Relaxed surfaces of Ba3GeO (P42/nmc)

Miller indices refer to the conventional cell with roughly a = 10.7 Å, c = 10.7 Å. A slab's termination, or an adsorbate's site, needn't be the most stable one. Unless it was free, the lattice is the bulk crystal's, which may come from another functional.

A (101) slab (48 Ba, 16 Ge and 16 O atoms), relaxed in r2SCAN+rVV10 with the first 32 atoms held:
80
Lattice="10.678 0 0 0 15.1063 0 0 0 30.5578" pbc="T T F"
Ba 8.008 7.742 12.868
Ba 8.008 0.527 13.263
Ge 8.008 11.214 13.26
O 0 0.005 13.381
O 5.339 0.005 13.381
Ge 8.008 3.782 13.381
O 0 7.559 13.381
O 5.339 7.559 13.381
Ge 2.669 11.335 13.381
Ge 2.669 3.903 13.502
Ba 2.669 14.59 13.499
Ba 2.669 7.375 13.894
Ba 5.791 5.47 15.068
Ba 10.226 5.47 15.068
Ba 5.831 13.06 15.105
Ba 10.185 13.06 15.105
Ba 0.26 1.711 15.453
Ba 5.079 1.711 15.453
Ba 5.599 9.265 15.453
Ba 10.418 9.265 15.453
Ba 2.669 11.456 16.636
Ba 2.669 4.298 16.974
Ge 8.008 14.993 17.036
Ge 2.669 0.008 17.158
O 0 3.785 17.158
O 5.339 3.785 17.158
Ge 8.008 7.561 17.158
O 0 11.338 17.158
O 5.339 11.338 17.158
Ba 8.008 3.272 17.341
Ge 2.669 7.683 17.279
Ba 8.008 11.22 17.679
Ba 0.008 1.384 8.244
Ba 5.331 1.384 8.244
Ba 0.044 8.923 8.193
Ba 5.295 8.923 8.193
Ba 2.669 4.15 9.151
Ba 2.669 11.745 9.387
O 0.125 3.518 9.622
O 5.214 3.518 9.622
O 0.073 11.037 9.607
O 5.266 11.037 9.607
Ge 8.008 7.72 9.676
Ba 8.008 11.182 9.774
Ge 2.669 0.133 9.915
Ge 8.008 0.322 9.873
Ba 8.008 3.84 9.857
Ge 2.669 7.684 9.853
Ba 0.162 5.883 11.227
Ba 5.177 5.883 11.227
Ba 5.513 13.461 11.191
Ba 10.504 13.461 11.191
Ba 0.417 2.161 11.815
Ba 4.922 2.161 11.815
Ba 0.376 9.703 11.816
Ba 4.963 9.703 11.816
Ba 5.551 5.968 18.713
Ba 10.466 5.968 18.713
Ba 0.126 13.535 18.694
Ba 5.213 13.535 18.694
Ba 0.361 9.702 19.316
Ba 4.978 9.702 19.316
Ba 0.285 2.181 19.36
Ba 5.054 2.181 19.36
Ge 8.008 3.893 20.621
Ge 2.669 4.055 20.726
Ge 2.669 11.709 20.67
Ba 8.008 0.238 20.817
Ge 8.008 11.492 20.831
O 5.391 7.257 20.949
O 10.626 7.257 20.949
O 0.014 14.854 20.922
O 5.325 14.854 20.922
Ba 2.669 7.415 20.973
Ba 8.008 7.985 21.01
Ba 2.669 0.072 21.148
Ba 5.468 5.141 22.332
Ba 10.549 5.141 22.332
Ba 5.401 12.723 22.335
Ba 10.616 12.723 22.335

A (110) slab (48 Ba, 16 Ge and 16 O atoms), relaxed in r2SCAN+rVV10 with the first 32 atoms held:
80
Lattice="10.6856 0 0 0 15.1009 0 0 0 30.2329" pbc="T T F"
O 0 0 13.215
O 5.343 0 13.215
Ba 8.014 0.367 13.215
Ge 2.671 3.775 13.215
Ge 8.014 3.775 13.215
Ba 8.014 7.183 13.215
O 0 7.55 13.215
O 5.343 7.55 13.215
Ba 2.671 7.918 13.215
Ge 2.671 11.326 13.215
Ge 8.014 11.326 13.215
Ba 2.671 14.734 13.215
Ba 0.285 2.207 14.782
Ba 5.058 5.343 14.782
Ba 10.4 9.758 14.782
Ba 5.628 12.894 14.782
Ba 5.11 1.539 15.45
Ba 0.233 6.011 15.45
Ba 5.576 9.09 15.45
Ba 10.452 13.562 15.45
Ba 8.014 3.775 16.623
Ba 2.671 11.326 16.623
Ge 2.5 0 16.99
Ge 7.843 0 16.99
O 0 3.775 16.99
O 5.343 3.775 16.99
Ge 2.843 7.55 16.99
Ge 8.186 7.55 16.99
O 0 11.326 16.99
O 5.343 11.326 16.99
Ba 2.671 3.775 17.357
Ba 8.014 11.326 17.357
Ba 5.434 1.219 8.099
Ba 10.594 6.332 8.099
Ba 5.251 8.769 8.099
Ba 0.092 13.882 8.099
Ba 2.671 3.775 9.241
Ba 8.014 11.326 9.241
O 5.311 3.371 9.462
O 0.032 4.179 9.462
O 5.374 10.922 9.462
O 10.654 11.73 9.462
Ba 8.014 3.775 9.611
Ba 2.671 11.326 9.611
Ge 2.752 0.005 9.679
Ge 2.59 7.546 9.679
Ge 7.933 7.555 9.679
Ge 8.095 15.096 9.679
Ba 0.123 1.679 10.94
Ba 5.22 5.871 10.94
Ba 10.563 9.23 10.94
Ba 5.465 13.422 10.94
Ba 5.133 2.158 11.743
Ba 0.209 5.393 11.743
Ba 5.552 9.708 11.743
Ba 10.476 12.943 11.743
Ba 10.449 1.613 18.452
Ba 5.58 5.937 18.452
Ba 0.237 9.163 18.452
Ba 5.106 13.488 18.452
Ba 5.553 2.077 19.263
Ba 10.475 5.474 19.263
Ba 5.132 9.627 19.263
Ba 0.21 13.024 19.263
Ge 8.014 3.775 20.521
Ge 2.671 11.326 20.521
Ge 2.671 3.775 20.647
Ge 8.014 11.326 20.647
Ba 2.676 0.23 20.745
O 0.001 0.404 20.726
O 5.342 7.146 20.726
Ba 2.667 7.32 20.745
Ba 8.01 7.78 20.745
O -0.001 7.954 20.726
O 5.344 14.697 20.726
Ba 8.019 14.871 20.745
Ba 10.609 2.538 22.121
Ba 5.42 5.013 22.121
Ba 0.077 10.088 22.121
Ba 5.266 12.563 22.121

A (311) slab (96 Ba, 32 Ge and 32 O atoms), relaxed in r2SCAN+rVV10 with the first 60 atoms held:
160
Lattice="15.1063 0 0 -7.5693 25.0494 0 0 0 28.574" pbc="T T F"
O 0 6.828 11.976
O 7.553 6.828 11.976
O -3.785 19.352 11.976
O 3.768 19.352 11.976
Ba 1.68 17.634 12.286
Ba 9.27 17.583 12.266
Ba 13.384 4.76 12.406
Ba 5.868 4.744 12.458
Ba 2.073 5.175 12.468
Ba 11.51 11.846 12.563
Ba 5.475 17.367 12.625
Ba 0.107 24.378 12.559
Ge -0.124 11.492 12.73
Ba 4.295 11.489 12.731
Ba -7.051 24.073 12.703
Ge 7.55 11.382 12.781
Ge -3.666 23.797 12.833
Ge 3.766 23.907 12.781
Ba 9.626 5.396 12.938
Ba -2.079 17.589 13.095
O 3.779 3.411 13.586
O 11.332 3.411 13.586
O -0.005 15.936 13.586
O 7.548 15.936 13.586
Ba 2.068 14.283 14.078
Ba 13.039 1.426 14.235
Ge 3.655 8.075 14.339
Ge 11.33 7.966 14.391
Ba -4.306 20.383 14.442
Ge 0.113 20.381 14.443
Ge 7.545 20.49 14.391
Ba 7.04 7.8 14.469
Ba 9.621 14.505 14.548
Ba -0.118 7.494 14.613
Ba 3.585 20.026 14.61
Ba 5.485 1.648 14.704
Ba 1.691 2.078 14.714
Ba 9.281 2.062 14.766
Ba -1.691 14.238 14.886
Ba 5.826 14.289 14.907
O -3.779 12.52 15.196
O 3.774 12.52 15.196
O -7.564 25.045 15.196
O -0.011 25.045 15.196
Ba 1.722 10.751 15.485
Ba 9.238 10.801 15.506
Ba -1.733 22.977 15.626
Ba 5.857 22.961 15.678
Ba 2.062 23.392 15.688
Ba 3.962 5.014 15.782
Ba -2.073 10.535 15.844
Ba 7.666 17.546 15.779
Ge 7.435 4.659 15.949
Ba 0.508 17.24 15.923
Ge 0.003 4.549 16.001
Ba 11.854 4.656 15.951
Ge -3.782 17.074 16.001
Ge 3.893 16.964 16.053
Ba -5.491 23.613 16.158
Ba 5.48 10.756 16.314
Ba 3.343 8.465 8.031
Ba 12.273 3.129 8.096
Ba 11.222 8.571 8.141
Ba 0.937 15.654 8.097
Ba 7.207 20.979 8.068
Ba -0.103 21.124 8.095
Ba 5.458 2.928 8.377
Ba 5.556 15.417 8.391
Ba 9.24 15.532 8.429
Ba 1.758 2.957 8.49
Ge -3.571 21.663 8.516
Ge 7.76 9.101 8.573
Ge 0.077 9.288 8.62
Ge 3.906 21.846 8.638
Ba -5.611 24.199 8.763
Ba 1.973 24.471 8.841
O 3.624 1.32 8.898
Ba -1.791 11.883 8.937
O 7.454 13.87 8.906
Ba 5.748 11.579 8.998
O -0.025 13.719 9.043
O 11.324 1.189 9.052
Ba -0.122 6.245 9.32
Ba 3.718 18.756 9.323
Ba 8.028 5.918 9.361
Ba -3.329 18.465 9.388
Ge 3.704 5.499 9.62
Ba 9.297 11.857 9.576
Ge 7.27 18.018 9.63
Ba -2.045 24.294 9.657
Ba 1.839 12.099 9.804
Ge -0.072 18.332 9.76
Ba 5.631 24.574 9.822
Ge 11.369 5.776 9.903
O 3.843 10.127 10.104
O 7.672 22.683 10.077
O 11.33 10.3 10.197
O 0.024 22.793 10.189
Ge 7.26 2.183 11.038
Ba 5.583 8.325 11.038
Ge 3.703 14.775 11.061
Ba -5.496 21.192 11.061
Ge 0.058 2.152 11.199
Ge -4.125 14.857 11.163
Ba 10.595 2.195 11.266
Ba -0.747 14.713 11.263
Ba 1.991 21.403 11.364
Ba 3.55 1.786 11.494
Ba -1.951 8.71 11.452
Ba 1.768 8.839 11.513
Ba 9.36 8.776 11.545
Ba 7.322 14.36 11.497
Ba -1.724 21.066 11.609
Ba 5.734 21.149 11.562
O 7.531 9.119 16.996
O 0.019 9.21 16.968
O -3.747 21.678 17.006
O 3.83 21.712 16.998
Ba 9.619 7.397 17.268
Ge 11.192 1.322 17.425
Ba -1.734 19.798 17.393
Ba 14.538 0.986 17.528
Ba 3.208 13.504 17.551
Ge -0.036 13.822 17.567
Ge 3.519 1.186 17.705
Ba 2.055 7.694 17.694
Ge 7.391 13.55 17.752
Ba 7.609 0.697 18.039
Ba 5.751 20.092 17.99
Ba -3.817 13.159 18.057
Ba -5.752 20.188 18.103
O 3.802 5.736 18.238
O 7.565 18.283 18.231
Ba 1.821 20.108 18.165
O 11.565 5.504 18.338
Ba 5.626 7.496 18.314
O 0.201 18.082 18.292
Ba -1.922 7.432 18.405
Ge 11.272 9.932 18.611
Ge -0.047 22.557 18.579
Ba 1.724 3.96 18.715
Ba 9.244 3.961 18.727
Ba 5.634 16.336 18.744
Ba -1.945 16.309 18.823
Ge 7.443 22.918 18.816
Ge 3.617 10.334 18.928
Ba 0.067 10.891 19.044
Ba 3.831 23.455 19.031
Ba 8.115 10.532 19.128
Ba 9.232 16.163 19.07
Ba -3.181 23.143 19.123
Ba 5.334 3.588 19.219
Ba 1.761 16.232 19.37
O 7.428 2.655 19.52
Ba 12.923 3.558 19.451
O -3.858 15.112 19.532
O 0.016 2.326 19.711
O 3.863 14.818 19.731
Ba 1.227 0.404 20.508
Ba 4.985 12.873 20.572

A (311) slab (96 Ba, 32 Ge and 32 O atoms), relaxed in r2SCAN+rVV10 with the first 60 atoms held:
160
Lattice="15.1063 0 0 -7.5693 25.0494 0 0 0 28.574" pbc="T T F"
O 0 6.828 11.976
O 7.553 6.828 11.976
O -3.785 19.352 11.976
O 3.768 19.352 11.976
Ba 1.68 17.634 12.286
Ba 9.27 17.583 12.266
Ba 13.384 4.76 12.406
Ba 5.868 4.744 12.458
Ba 2.073 5.175 12.468
Ba 11.51 11.846 12.563
Ba 5.475 17.367 12.625
Ba 0.107 24.378 12.559
Ge -0.124 11.492 12.73
Ba 4.295 11.489 12.731
Ba -7.051 24.073 12.703
Ge 7.55 11.382 12.781
Ge -3.666 23.797 12.833
Ge 3.766 23.907 12.781
Ba 9.626 5.396 12.938
Ba -2.079 17.589 13.095
O 3.779 3.411 13.586
O 11.332 3.411 13.586
O -0.005 15.936 13.586
O 7.548 15.936 13.586
Ba 2.068 14.283 14.078
Ba 13.039 1.426 14.235
Ge 3.655 8.075 14.339
Ge 11.33 7.966 14.391
Ba -4.306 20.383 14.442
Ge 0.113 20.381 14.443
Ge 7.545 20.49 14.391
Ba 7.04 7.8 14.469
Ba 9.621 14.505 14.548
Ba -0.118 7.494 14.613
Ba 3.585 20.026 14.61
Ba 5.485 1.648 14.704
Ba 1.691 2.078 14.714
Ba 9.281 2.062 14.766
Ba -1.691 14.238 14.886
Ba 5.826 14.289 14.907
O -3.779 12.52 15.196
O 3.774 12.52 15.196
O -7.564 25.045 15.196
O -0.011 25.045 15.196
Ba 1.722 10.751 15.485
Ba 9.238 10.801 15.506
Ba -1.733 22.977 15.626
Ba 5.857 22.961 15.678
Ba 2.062 23.392 15.688
Ba 3.962 5.014 15.782
Ba -2.073 10.535 15.844
Ba 7.666 17.546 15.779
Ge 7.435 4.659 15.949
Ba 0.508 17.24 15.923
Ge 0.003 4.549 16.001
Ba 11.854 4.656 15.951
Ge -3.782 17.074 16.001
Ge 3.893 16.964 16.053
Ba -5.491 23.613 16.158
Ba 5.48 10.756 16.314
Ba 12.128 3.153 7.977
Ba 3.335 8.481 8.028
Ba 0.795 15.677 7.974
Ba 11.221 8.579 8.146
Ba 7.2 20.993 8.065
Ba -0.108 21.131 8.1
Ba 5.431 2.938 8.364
Ba 5.511 15.409 8.404
Ba 9.205 15.543 8.411
Ba 1.717 2.945 8.509
Ge -3.562 21.662 8.525
Ge 7.766 9.107 8.58
Ge 0.065 9.287 8.631
Ge 3.903 21.849 8.652
Ba -5.602 24.201 8.775
O 3.612 1.322 8.9
O 7.437 13.871 8.902
Ba 1.965 24.479 8.855
O 11.318 1.196 9.033
Ba 5.749 11.591 8.999
Ba -1.797 11.892 8.956
O -0.03 13.73 9.024
Ba -0.132 6.231 9.317
Ba 3.708 18.748 9.314
Ba 8.02 5.908 9.367
Ba -3.332 18.451 9.393
Ge 3.694 5.511 9.621
Ba 9.297 11.869 9.581
Ge 7.26 18.03 9.636
Ba -2.044 24.303 9.655
Ba 1.856 12.136 9.771
Ge -0.078 18.333 9.763
Ba 5.645 24.609 9.796
Ge 11.356 5.779 9.905
O 3.838 10.131 10.093
O 7.671 22.691 10.07
O 11.326 10.304 10.202
O 0.021 22.799 10.193
Ge 7.276 2.19 11.023
Ba 5.576 8.327 11.041
Ge 3.752 14.742 11.136
Ge -4.114 14.86 11.141
Ba -5.508 21.182 11.059
Ge 0.082 2.146 11.267
Ba 10.619 2.206 11.257
Ba -0.722 14.722 11.257
Ba 1.986 21.396 11.37
Ba 3.558 1.791 11.495
Ba -1.952 8.704 11.454
Ba 1.765 8.843 11.502
Ba 9.362 8.772 11.544
Ba 7.322 14.365 11.495
Ba -1.732 21.068 11.605
Ba 5.728 21.152 11.555
O 7.528 9.115 16.995
O 0.018 9.207 16.965
O -3.746 21.676 17.003
O 3.832 21.712 16.996
Ba 9.61 7.389 17.271
Ge 11.192 1.319 17.427
Ba -1.737 19.793 17.396
Ba 14.535 0.989 17.525
Ba 3.205 13.513 17.546
Ge -0.038 13.816 17.567
Ge 3.536 1.184 17.705
Ba 2.05 7.69 17.706
Ge 7.4 13.553 17.751
Ba 7.599 0.7 18.034
Ba 5.745 20.09 18.013
Ba -3.823 13.162 18.051
Ba -5.755 20.185 18.096
O 3.802 5.734 18.238
O 7.565 18.283 18.23
Ba 1.828 20.095 18.159
O 11.562 5.499 18.338
Ba 5.623 7.495 18.315
O 0.198 18.079 18.292
Ba -1.92 7.422 18.394
Ge 11.26 9.928 18.594
Ge -0.048 22.554 18.565
Ba 1.724 3.96 18.719
Ba 9.246 3.954 18.734
Ba -1.94 16.3 18.83
Ba 5.631 16.341 18.753
Ge 7.45 22.918 18.81
Ge 3.616 10.334 18.923
Ba 0.07 10.885 19.044
Ba 3.83 23.447 19.032
Ba 8.11 10.53 19.127
Ba 9.23 16.165 19.079
Ba -3.185 23.139 19.119
Ba 5.331 3.59 19.235
Ba 1.765 16.24 19.389
O 7.425 2.653 19.521
Ba 12.927 3.561 19.463
O -3.86 15.111 19.533
O 0.017 2.321 19.707
O 3.859 14.814 19.729
Ba 1.228 0.402 20.508
Ba 4.98 12.872 20.571

A (101) slab (48 Ba, 16 Ge and 16 O atoms), relaxed in r2SCAN+rVV10 with the first 32 atoms held:
80
Lattice="10.678 0 0 0 15.1063 0 0 0 30.9063" pbc="T T F"
Ba 8.008 0.194 13.217
Ge 8.008 3.666 13.608
Ba 8.008 8.085 13.611
O 0 0.011 13.73
O 5.339 0.011 13.73
Ge 2.669 3.787 13.73
O 0 7.564 13.73
O 5.339 7.564 13.73
Ge 8.008 11.341 13.73
Ba 2.669 7.043 13.848
Ge 2.669 11.462 13.851
Ba 2.669 14.934 14.243
Ba 5.791 13.028 15.416
Ba 10.226 13.028 15.416
Ba 5.831 5.512 15.453
Ba 10.185 5.512 15.453
Ba 5.599 1.717 15.802
Ba 10.418 1.717 15.802
Ba 0.26 9.27 15.802
Ba 5.079 9.27 15.802
Ba 2.669 3.908 16.985
Ba 2.669 11.856 17.323
Ge 8.008 7.445 17.385
Ge 8.008 0.013 17.506
O 0 3.79 17.506
O 5.339 3.79 17.506
Ge 2.669 7.567 17.506
O 0 11.343 17.506
O 5.339 11.343 17.506
Ge 2.669 0.135 17.628
Ba 8.008 10.83 17.69
Ba 8.008 3.672 18.028
Ba 5.676 13.159 8.153
Ba 5.177 1.816 8.416
Ba 0.047 1.27 8.505
Ba 10.624 8.825 8.531
Ba 5.351 8.87 8.463
Ba 2.458 11.573 9.352
Ba 2.556 4.346 9.711
O 5.315 11.284 9.725
Ge 7.772 0.08 9.853
O 0.04 3.392 9.934
Ge 2.825 15.029 9.937
O 5.167 3.639 9.99
O 0.083 11.001 9.989
Ba 8.084 3.638 10.13
Ge 2.668 7.735 10.229
Ge 7.98 7.801 10.216
Ba 8.154 11.23 10.351
Ba 5.497 5.869 11.548
Ba 10.452 5.933 11.636
Ba 0.227 13.414 11.639
Ba 5.063 13.321 11.815
Ba 4.939 2.117 12.111
Ba 4.913 9.658 12.063
Ba 0.426 2.144 12.164
Ba 0.49 9.669 12.177
Ba 0.134 5.915 19.077
Ba 5.23 6.033 19.05
Ba 10.534 13.555 19.106
Ba 5.637 13.431 19.294
Ba 4.869 2.206 19.631
Ba 0.229 9.729 19.649
Ba 0.358 2.04 19.866
Ba 5.131 9.88 19.943
Ge 8.128 11.426 20.848
Ge 2.514 11.602 20.882
O 5.361 0.163 21.02
Ge 2.626 4.282 21.044
Ba 8.048 7.807 21.148
Ge 8.014 4.012 21.185
O 10.667 7.302 21.293
O 5.316 7.382 21.266
O 10.612 14.878 21.322
Ba 2.624 7.711 21.401
Ba 7.833 0.462 21.489
Ba 2.972 14.771 21.58
Ba 10.517 12.736 22.63
Ba 10.608 5.242 22.743
Ba 5.377 5.264 22.677

A (211) slab (72 Ba, 24 Ge and 24 O atoms), relaxed in r2SCAN+rVV10 with the first 42 atoms held:
120
Lattice="15.1063 0 0 -0.0108 18.4992 0 0 0 28.8794" pbc="T T F"
Ba 13.039 4.319 12.26
Ba 13.033 13.569 12.26
Ba 1.691 5.045 12.619
Ba 5.485 4.619 12.684
Ba 9.281 5.038 12.673
Ba 5.48 13.869 12.684
Ba 3.962 8.121 13.16
Ge 7.435 7.801 13.386
Ba 11.854 7.799 13.387
O 0.005 3.077 13.456
O 7.559 3.077 13.456
Ge 0.003 7.702 13.456
O 0 12.327 13.456
O 7.553 12.327 13.456
Ba 3.253 16.855 13.524
Ge 7.672 16.853 13.526
Ge -0.003 16.952 13.456
Ba 11.144 16.533 13.752
Ba 5.837 1.117 14.239
Ba 9.632 1.535 14.228
Ba 9.626 10.785 14.228
Ba 13.426 1.11 14.293
Ba 2.079 1.835 14.652
Ba 2.073 11.085 14.652
Ba 5.868 10.881 15.031
Ba 13.384 10.935 15.043
Ba 0.118 14.294 15.335
Ba 8.066 14.018 15.53
Ge 3.782 4.618 15.636
Ge 11.214 4.717 15.566
O 3.779 9.243 15.636
O 11.332 9.243 15.636
Ge 3.777 13.868 15.636
O 3.774 18.493 15.636
O 11.327 18.493 15.636
Ba 14.599 4.468 15.742
Ge 11.451 13.769 15.706
Ba 7.441 4.192 15.937
Ba 1.691 7.605 16.24
Ba 9.281 7.551 16.228
Ba 5.485 7.401 16.62
Ba 5.48 16.651 16.62
Ba 8.308 11.054 7.94
Ba 6.281 1.642 8.023
Ba 13.85 1.799 8.341
Ba 13.108 10.72 8.284
Ba 1.606 11.048 8.349
Ba 11.319 13.942 9.05
Ba 4.426 13.683 9.09
Ba 10.58 4.27 9.191
O 14.991 9.375 9.177
Ge 14.807 13.603 9.243
O 7.385 0.076 9.346
Ge 7.602 14.003 9.324
Ba 3.565 4.181 9.423
Ge 7.327 4.541 9.439
O 7.526 9.316 9.352
O 15.042 18.491 9.406
Ba 1.642 16.708 9.49
Ge 0.14 4.555 9.558
Ba 13.315 7.15 9.684
Ba 5.829 7.441 9.687
Ba 9.318 17.141 10.018
Ba 1.756 7.642 10.092
Ba 9.47 8.028 10.347
Ba 5.702 17.084 10.593
Ba 13.25 17.14 10.681
O 11.28 6.054 11.02
Ge 11.252 10.878 11.025
O 3.727 15.262 10.974
O 3.703 6.17 11.118
Ge 3.474 10.83 11.073
O 11.269 15.331 11.125
Ge 11.44 1.496 11.194
Ba 7.865 1.837 11.18
Ba 0.765 1.546 11.31
Ge 4.099 1.481 11.382
Ba 6.865 10.681 11.394
Ba 14.865 10.425 11.624
Ba 1.742 13.717 11.885
Ba 9.207 13.773 12.001
Ba 12.908 16.688 16.831
Ba 1.736 17.38 17.013
Ba 9.235 17.437 17.001
Ba 13.019 7.665 17.073
Ba 11.801 1.806 17.599
Ge 7.605 10.769 17.579
Ba 4.516 1.608 17.705
Ge 0.107 1.68 17.819
Ge 0.029 10.647 17.77
Ba 10.794 10.745 17.796
O 7.562 6.246 17.899
O 15.031 6.214 18.006
O 7.584 15.575 18.04
O 14.984 15.633 18.012
Ge 7.887 1.706 18.104
Ba 3.579 10.472 18.279
Ba 2.025 4.504 18.537
Ba 13.54 13.422 18.72
Ba 9.652 4.808 18.783
Ba 6.054 13.391 18.963
Ba 2.302 14.133 18.977
Ba 9.882 14.173 19.194
Ge 3.73 7.275 19.409
O 3.951 12.537 19.469
Ge 3.818 17.155 19.581
O 3.832 3.024 19.698
Ba 5.674 4.671 19.678
Ba 13.302 4.713 19.738
Ge 11.149 7.707 19.706
Ba 7.619 8.246 19.658
Ge 11.301 17.092 19.669
O 11.404 3.171 19.766
Ba 0.534 8.003 19.811
O 11.547 12.276 19.769
Ba 14.587 17.334 19.931
Ba 7.085 17.244 19.961
Ba 2.655 1.366 20.895
Ba 10.198 1.414 20.861
Ba 12.259 10.438 21.107

A (211) slab (72 Ba, 24 Ge and 24 O atoms), relaxed in r2SCAN+rVV10 with the first 42 atoms held:
120
Lattice="15.1063 0 0 -0.0108 18.4992 0 0 0 28.8794" pbc="T T F"
Ba 13.039 4.319 12.26
Ba 13.033 13.569 12.26
Ba 1.691 5.045 12.619
Ba 5.485 4.619 12.684
Ba 9.281 5.038 12.673
Ba 5.48 13.869 12.684
Ba 3.962 8.121 13.16
Ge 7.435 7.801 13.386
Ba 11.854 7.799 13.387
O 0.005 3.077 13.456
O 7.559 3.077 13.456
Ge 0.003 7.702 13.456
O 0 12.327 13.456
O 7.553 12.327 13.456
Ba 3.253 16.855 13.524
Ge 7.672 16.853 13.526
Ge -0.003 16.952 13.456
Ba 11.144 16.533 13.752
Ba 5.837 1.117 14.239
Ba 9.632 1.535 14.228
Ba 9.626 10.785 14.228
Ba 13.426 1.11 14.293
Ba 2.079 1.835 14.652
Ba 2.073 11.085 14.652
Ba 5.868 10.881 15.031
Ba 13.384 10.935 15.043
Ba 0.118 14.294 15.335
Ba 8.066 14.018 15.53
Ge 3.782 4.618 15.636
Ge 11.214 4.717 15.566
O 3.779 9.243 15.636
O 11.332 9.243 15.636
Ge 3.777 13.868 15.636
O 3.774 18.493 15.636
O 11.327 18.493 15.636
Ba 14.599 4.468 15.742
Ge 11.451 13.769 15.706
Ba 7.441 4.192 15.937
Ba 1.691 7.605 16.24
Ba 9.281 7.551 16.228
Ba 5.485 7.401 16.62
Ba 5.48 16.651 16.62
Ba 8.184 11.034 7.846
Ba 6.296 1.618 7.995
Ba 13.848 1.795 8.344
Ba 13.089 10.704 8.305
Ba 1.601 11.053 8.347
Ba 4.423 13.687 9.083
Ba 11.292 13.904 9.051
Ba 10.572 4.281 9.192
O 14.993 9.368 9.176
Ge 14.791 13.601 9.247
O 7.387 0.069 9.343
O 7.528 9.315 9.341
Ge 7.6 13.976 9.328
Ba 3.568 4.167 9.426
Ge 7.315 4.517 9.434
O 15.04 18.483 9.401
Ba 1.645 16.705 9.462
Ge 0.147 4.546 9.563
Ba 13.327 7.143 9.688
Ba 5.843 7.429 9.694
Ba 9.318 17.128 10.024
Ba 1.772 7.639 10.072
Ba 9.495 8.064 10.33
Ba 5.694 17.083 10.586
Ba 13.253 17.12 10.671
O 11.276 6.054 11.018
O 3.727 15.262 10.976
O 3.708 6.166 11.118
Ge 3.476 10.834 11.085
Ge 11.299 10.852 11.113
O 11.259 15.324 11.115
Ge 11.442 1.488 11.199
Ba 7.86 1.827 11.18
Ba 0.758 1.535 11.312
Ge 4.092 1.474 11.402
Ba 6.873 10.686 11.38
Ba 14.878 10.422 11.625
Ba 1.736 13.725 11.879
Ba 9.213 13.759 12.002
Ba 12.906 16.691 16.831
Ba 1.732 17.381 17.012
Ba 9.233 17.44 17.002
Ba 13.018 7.662 17.068
Ba 11.799 1.807 17.598
Ge 7.594 10.762 17.592
Ba 4.513 1.602 17.705
Ge 0.107 1.681 17.828
Ge 0.016 10.639 17.799
Ba 10.785 10.746 17.795
O 7.563 6.242 17.899
O 15.038 6.213 18.003
O 7.582 15.579 18.041
O 14.983 15.64 18.012
Ge 7.884 1.71 18.116
Ba 3.573 10.473 18.283
Ba 2.029 4.5 18.536
Ba 13.535 13.432 18.709
Ba 9.658 4.808 18.782
Ba 6.048 13.393 18.958
Ba 2.297 14.134 18.98
Ba 9.88 14.174 19.199
Ge 3.742 7.272 19.416
O 3.946 12.537 19.47
Ge 3.814 17.154 19.584
O 3.833 3.021 19.7
Ba 5.687 4.654 19.672
Ba 13.308 4.705 19.738
Ge 11.157 7.704 19.707
Ba 7.622 8.24 19.662
Ge 11.295 17.094 19.672
O 11.407 3.171 19.767
Ba 0.535 7.993 19.809
O 11.548 12.279 19.762
Ba 14.581 17.339 19.934
Ba 7.086 17.247 19.962
Ba 2.652 1.365 20.897
Ba 10.202 1.416 20.867
Ba 12.305 10.444 21.076
